Relaxed surfaces of Ga2S3 (C2221)

Miller indices refer to the conventional cell with roughly a = 15.5 Å, b = 5.3 Å, c = 5.2 Å. A slab's termination, or an adsorbate's site, needn't be the most stable one. Unless it was free, the lattice is the bulk crystal's, which may come from another functional.

A (310) slab (12 Ga and 18 S atoms), relaxed in r2SCAN:
30
Lattice="5.2258 0 0 0 11.1196 0 0 0 23.3119" pbc="T T F"
S 1.719 0.839 6.383
S 1.178 4.475 6.971
S 1.371 8.287 6.99
Ga 2.275 2.641 7.462
Ga 2.417 10.169 7.482
Ga 5.199 8.385 8.721
S 3.881 6.462 8.792
Ga 0.041 4.615 8.876
S 4.062 10.288 8.912
S 3.947 2.692 9.003
S 1.338 0.954 10.589
Ga 2.615 6.522 10.723
S 1.314 8.415 10.699
S 1.279 4.667 10.849
Ga 2.629 2.726 10.947
Ga 0.016 1.086 12.365
S 3.892 10.264 12.463
S 3.927 6.517 12.613
Ga 0.002 8.409 12.588
S 3.951 2.858 12.723
S 1.334 1.12 14.308
S 1.449 4.643 14.4
Ga 2.654 10.316 14.436
S 1.268 8.47 14.519
Ga 2.586 6.546 14.591
Ga 4.888 1.171 15.849
Ga 5.03 4.763 15.83
S 3.984 6.645 16.322
S 3.791 10.457 16.341
S 4.332 2.973 16.929

A (111) slab (12 Ga and 18 S atoms), relaxed in r2SCAN with the first 10 atoms held:
30
Lattice="7.4543 0 0 -1.8954 7.971 0 0 0 23.9926" pbc="T T F"
S 5.514 3.336 10.593
S 1.813 3.321 10.655
Ga -0.064 4.621 10.935
Ga 3.664 4.656 10.943
S 3.639 0.448 11.792
S 0.024 0.423 11.898
Ga 5.559 1.506 12.102
S -0.064 5.516 13.053
S 3.727 5.51 13.078
Ga 1.832 6.9 13.399
S 5.41 5.446 6.137
S 1.528 4.42 6.803
Ga -0.319 5.472 7.441
Ga 3.836 4.684 7.554
S 3.904 2.455 7.828
S 0.063 1.185 8.027
Ga 1.76 2.573 8.36
S 3.665 6.248 9.327
S -0.041 6.398 9.479
Ga 5.491 7.747 9.761
S 1.819 2.492 14.226
S 5.578 2.448 14.26
Ga -0.044 3.8 14.626
Ga 3.725 3.781 14.631
Ga 1.817 0.573 15.466
S 1.839 7.55 15.537
S 7.354 0.005 16.321
Ga 5.606 5.767 16.496
S 3.687 4.699 16.645
S 0.01 4.627 16.674

A (110) slab (12 Ga and 18 S atoms), relaxed in r2SCAN:
30
Lattice="5.2258 0 0 0 8.1933 0 0 0 28.2108" pbc="T T F"
S 3.872 1.193 6.863
S 1.346 6.753 7.641
Ga 4.927 2.418 8.292
Ga 2.737 0.083 8.482
S 3.937 4.435 8.634
Ga 0.072 6.271 9.384
S 1.415 1.884 9.588
S 3.923 7.737 10.304
Ga 2.586 3.71 10.354
S 1.326 5.402 11.199
S 3.933 2.817 11.999
S 1.296 0.406 12.771
Ga 5.221 4.515 12.858
S 3.904 6.227 13.64
Ga 2.612 1.899 13.743
Ga 0 8.019 14.468
S 1.291 3.69 14.571
S 3.909 1.319 15.44
Ga 2.608 5.403 15.352
S 1.32 7.101 16.212
S 3.939 4.515 17.012
S 1.31 2.181 17.907
Ga 5.199 6.207 17.857
S 4.028 8.034 18.623
Ga 2.685 3.646 18.827
S 1.324 5.483 19.577
Ga 0.124 1.642 19.729
Ga 2.314 7.5 19.919
S 3.959 3.164 20.569
S 1.259 0.531 21.348
